Relaxed structures: Fm-3m Li2Te(111) on P-3m1 Sm2O2Se(01-11)

7 cells of Li2Te(111) on 4 of Sm2O2Se(01-11), with [1-21] along [2-1-10]; the film is strained by −1.1% and −3.8% in the plane and +1.2% along its normal. The learned potential PET-MAD placed the film on the substrate, for up to three pairs of terminations. DFT then relaxed up to 6 Å on each side of the interface, with the rest of the substrate held and the rest of the film rigid, and the same atoms of each slab alone.

The interface (70 Li, 48 O, 24 Se, 48 Sm and 35 Te atoms), relaxed in r2SCAN+rVV10:
225
Lattice="7.8536 0 0 3.9268 15.439 0 0 0 48" pbc="T T F"
O 3.926 3.087 6.646
O 7.852 3.087 6.646
O 5.889 10.806 6.646
O 9.816 10.806 6.646
Se 1.964 7.395 7.065
Se 5.89 7.395 7.065
Se 3.927 15.115 7.065
Se 7.854 15.115 7.065
Sm 1.962 2.127 7.168
Sm 5.889 2.127 7.168
Sm 3.925 9.847 7.168
Sm 7.852 9.847 7.168
Sm 3.926 5.106 7.523
Sm 7.852 5.106 7.523
Sm 5.889 12.826 7.523
Sm 9.816 12.826 7.523
O 1.963 4.166 8.219
O 5.89 4.166 8.219
O 3.926 11.886 8.219
O 7.853 11.886 8.219
O 1.965 1.567 9.336
O 5.892 1.567 9.336
O 3.928 9.287 9.336
O 7.855 9.287 9.336
Sm 3.926 0.562 10.007
Sm 7.853 0.562 10.007
Sm 5.89 8.282 10.007
Sm 9.817 8.282 10.007
Se 3.925 5.965 10.223
Se 7.852 5.965 10.223
Se 5.889 13.685 10.223
Se 9.816 13.685 10.223
Sm 1.965 3.622 10.364
Sm 5.892 3.622 10.364
Sm 3.928 11.341 10.364
Sm 7.855 11.341 10.364
O 3.929 2.641 11.039
O 7.855 2.641 11.039
O 5.892 10.36 11.039
O 9.819 10.36 11.039
O 3.927 0.104 12.232
O 7.854 0.104 12.232
O 5.89 7.823 12.232
O 9.817 7.823 12.232
Sm 3.927 6.793 12.989
Sm 7.854 6.793 12.989
Sm 5.89 14.512 12.989
Sm 9.817 14.512 12.989
Se 1.963 4.494 13.124
Se 5.89 4.494 13.124
Se 3.927 12.214 13.124
Se 7.854 12.214 13.124
Sm 3.927 2.196 13.258
Sm 7.854 2.196 13.258
Sm 5.89 9.915 13.258
Sm 9.817 9.915 13.258
O 1.963 1.165 14.015
O 5.89 1.165 14.015
O 3.927 8.885 14.015
O 7.854 8.885 14.015
O 3.927 6.325 15.285
O 7.854 6.325 15.285
O 5.89 14.045 15.285
O 9.817 14.045 15.285
Sm 1.963 5.295 16.042
Sm 5.89 5.295 16.042
Sm 3.927 13.014 16.042
Sm 7.854 13.014 16.042
Se 3.927 2.996 16.177
Se 7.854 2.996 16.177
Se 5.89 10.716 16.177
Se 9.817 10.716 16.177
Sm 1.963 0.698 16.311
Sm 5.89 0.698 16.311
Sm 3.927 8.417 16.311
Sm 7.854 8.417 16.311
O 1.963 7.387 17.069
O 5.89 7.387 17.069
O 3.927 15.106 17.069
O 7.854 15.106 17.069
O 5.916 4.84 18.335
O 1.996 4.853 18.333
O 3.891 12.555 18.331
O 7.846 12.559 18.329
Sm 7.896 3.816 19.049
Sm 5.873 11.525 19.043
Sm 3.943 3.817 19.062
Sm 9.792 11.537 19.092
Se 1.971 1.509 19.234
Se 5.895 1.51 19.183
Se 3.931 9.222 19.221
Se 7.857 9.213 19.212
Sm 2.004 6.942 19.395
Sm 5.92 6.923 19.378
Sm 3.894 14.627 19.375
Sm 7.833 14.64 19.386
O 3.968 5.895 20.139
O 7.901 5.901 20.123
O 5.864 13.624 20.077
O 9.772 13.614 20.166
O 3.976 3.309 21.315
O 7.938 3.317 21.285
O 5.87 10.997 21.252
O 9.721 11.014 21.333
Sm 5.923 2.242 21.97
Sm 1.992 2.395 22.107
Sm 7.805 10.019 22.05
Sm 3.934 10.073 22.068
Se 7.825 0.051 22.266
Sm 5.787 13.129 22.343
Se 3.854 0.051 22.388
Sm 4.096 5.365 22.407
Sm 7.934 5.39 22.369
Se 5.974 7.668 22.361
Se 2.054 7.819 22.417
Sm 9.706 13.034 22.486
O 3.859 12.154 22.797
O 6.049 4.209 23.028
O 2.086 4.521 22.993
O 7.659 12.055 23.02
Li 7.726 0.19 24.627
Li 3.043 0.453 24.827
Li 6.301 3.473 24.799
Li 7.015 11.813 24.833
Li 2.233 4.937 24.883
Li 6.28 7.397 24.922
Li 2.393 9.133 24.921
Te 1.179 2.624 25.636
Te 5.127 9.684 25.564
Te 9.388 11.613 25.833
Te 5.494 13.909 25.835
Te 5.438 0.914 25.861
Te 4.831 5.306 25.941
Te 8.832 7.132 25.966
Li 4.01 11.842 26.75
Li 3.81 2.921 26.787
Li 7.75 9.548 26.765
Li 8.142 13.947 26.752
Li 7.552 5.005 26.897
Li 3.675 7.498 26.871
Li 7.91 0.592 27.073
Li 1.27 2.902 28.636
Li 5.197 9.593 28.567
Li 9.2 11.71 28.61
Li 5.251 0.787 28.657
Li 5.093 5.191 28.697
Li 9.041 7.301 28.7
Li 5.331 13.925 28.657
Te 3.852 2.938 29.628
Te 7.762 5.089 29.647
Te 3.846 7.396 29.648
Te 7.783 9.556 29.618
Te 3.914 11.772 29.631
Te 7.876 13.969 29.616
Te 7.84 0.712 29.705
Li 2.551 0.73 30.607
Li 6.477 2.935 30.607
Li 2.551 5.141 30.607
Li 6.477 7.346 30.607
Li 2.551 9.552 30.607
Li 6.477 11.758 30.607
Li 10.404 13.963 30.607
Li 7.818 0.727 32.456
Li 3.891 2.933 32.456
Li 7.818 5.138 32.456
Li 3.891 7.344 32.456
Li 7.818 9.549 32.456
Li 3.891 11.755 32.456
Li 7.818 13.96 32.456
Te 2.567 0.729 33.425
Te 6.494 2.934 33.425
Te 2.567 5.14 33.425
Te 6.494 7.345 33.425
Te 2.567 9.551 33.425
Te 6.494 11.757 33.425
Te 10.421 13.962 33.425
Li 5.169 0.73 34.395
Li 1.242 2.935 34.395
Li 5.169 5.141 34.395
Li 9.095 7.346 34.395
Li 5.169 9.552 34.395
Li 9.095 11.758 34.395
Li 5.169 13.963 34.395
Li 2.582 0.727 36.244
Li 6.509 2.933 36.244
Li 2.582 5.138 36.244
Li 6.509 7.344 36.244
Li 2.582 9.549 36.244
Li 6.509 11.755 36.244
Li 10.436 13.96 36.244
Te 5.185 0.729 37.213
Te 1.258 2.934 37.213
Te 5.185 5.14 37.213
Te 9.112 7.345 37.213
Te 5.185 9.551 37.213
Te 9.112 11.757 37.213
Te 5.185 13.962 37.213
Li 7.78 0.729 38.18
Li 3.853 2.935 38.18
Li 7.78 5.14 38.18
Li 3.853 7.346 38.18
Li 7.78 9.552 38.18
Li 3.853 11.757 38.18
Li 7.78 13.963 38.18
Li 5.191 0.731 39.997
Li 1.264 2.937 39.997
Li 5.191 5.142 39.997
Li 9.118 7.348 39.997
Li 5.191 9.553 39.997
Li 9.118 11.759 39.997
Li 5.191 13.964 39.997
Te 7.792 0.731 40.997
Te 3.865 2.937 40.997
Te 7.792 5.143 40.997
Te 3.865 7.348 40.997
Te 7.792 9.554 40.997
Te 3.865 11.759 40.997
Te 7.792 13.965 40.997
Li 2.535 0.733 41.729
Li 6.462 2.938 41.729
Li 2.535 5.144 41.729
Li 6.462 7.349 41.729
Li 2.535 9.555 41.729
Li 6.462 11.761 41.729
Li 10.389 13.966 41.729

The strained slab of Fm-3m Li2Te(111) alone (70 Li and 35 Te atoms), relaxed in r2SCAN+rVV10:
105
Lattice="7.8536 0 0 3.9268 15.439 0 0 0 30.24" pbc="T T F"
Li 2.647 0.855 6.83
Li 6.571 3.067 6.834
Li 2.644 5.27 6.834
Li 6.573 7.475 6.837
Li 2.643 9.68 6.837
Li 6.573 11.888 6.835
Li 10.501 14.097 6.834
Te 5.243 0.858 7.561
Te 1.315 3.061 7.559
Te 5.241 5.269 7.562
Te 9.169 7.473 7.567
Te 5.242 9.681 7.56
Te 9.169 11.885 7.561
Te 5.243 14.09 7.562
Li 7.847 0.859 8.564
Li 3.919 3.065 8.566
Li 7.847 5.27 8.567
Li 3.922 7.476 8.566
Li 7.846 9.682 8.568
Li 3.918 11.886 8.563
Li 7.846 14.093 8.567
Li 5.247 0.86 10.372
Li 1.318 3.065 10.372
Li 5.243 5.272 10.374
Li 9.17 7.476 10.373
Li 5.244 9.683 10.373
Li 9.173 11.888 10.374
Li 5.245 14.093 10.373
Te 7.844 0.86 11.352
Te 3.916 3.065 11.351
Te 7.843 5.271 11.352
Te 3.917 7.477 11.352
Te 7.843 9.683 11.352
Te 3.916 11.888 11.352
Te 7.844 14.094 11.351
Li 2.585 0.863 12.288
Li 6.512 3.068 12.288
Li 2.585 5.274 12.288
Li 6.512 7.479 12.288
Li 2.585 9.685 12.288
Li 6.512 11.89 12.288
Li 10.439 14.096 12.288
Li 7.852 0.86 14.136
Li 3.926 3.066 14.136
Li 7.852 5.271 14.136
Li 3.926 7.477 14.136
Li 7.852 9.682 14.136
Li 3.926 11.888 14.136
Li 7.852 14.093 14.136
Te 2.602 0.862 15.106
Te 6.529 3.067 15.106
Te 2.602 5.273 15.106
Te 6.529 7.478 15.106
Te 2.602 9.684 15.106
Te 6.529 11.89 15.106
Te 10.455 14.095 15.106
Li 5.203 0.863 16.076
Li 1.276 3.068 16.076
Li 5.203 5.274 16.076
Li 9.13 7.479 16.076
Li 5.203 9.685 16.076
Li 9.13 11.89 16.076
Li 5.203 14.096 16.076
Li 2.617 0.86 17.924
Li 6.543 3.066 17.924
Li 2.617 5.271 17.924
Li 6.543 7.477 17.924
Li 2.617 9.682 17.924
Li 6.543 11.888 17.924
Li 10.47 14.093 17.924
Te 5.22 0.862 18.894
Te 1.293 3.067 18.894
Te 5.22 5.273 18.894
Te 9.146 7.478 18.894
Te 5.22 9.684 18.894
Te 9.146 11.89 18.894
Te 5.22 14.095 18.894
Li 7.815 0.862 19.861
Li 3.888 3.068 19.861
Li 7.815 5.273 19.861
Li 3.888 7.479 19.861
Li 7.814 9.684 19.861
Li 3.888 11.89 19.861
Li 7.814 14.096 19.861
Li 5.226 0.864 21.677
Li 1.299 3.07 21.677
Li 5.226 5.275 21.677
Li 9.152 7.481 21.677
Li 5.226 9.686 21.677
Li 9.152 11.892 21.677
Li 5.226 14.097 21.677
Te 7.826 0.864 22.678
Te 3.899 3.07 22.678
Te 7.826 5.275 22.678
Te 3.899 7.481 22.678
Te 7.826 9.687 22.678
Te 3.899 11.892 22.678
Te 7.826 14.098 22.678
Li 2.57 0.866 23.41
Li 6.497 3.071 23.41
Li 2.57 5.277 23.41
Li 6.497 7.482 23.41
Li 2.57 9.688 23.41
Li 6.497 11.893 23.41
Li 10.423 14.099 23.41
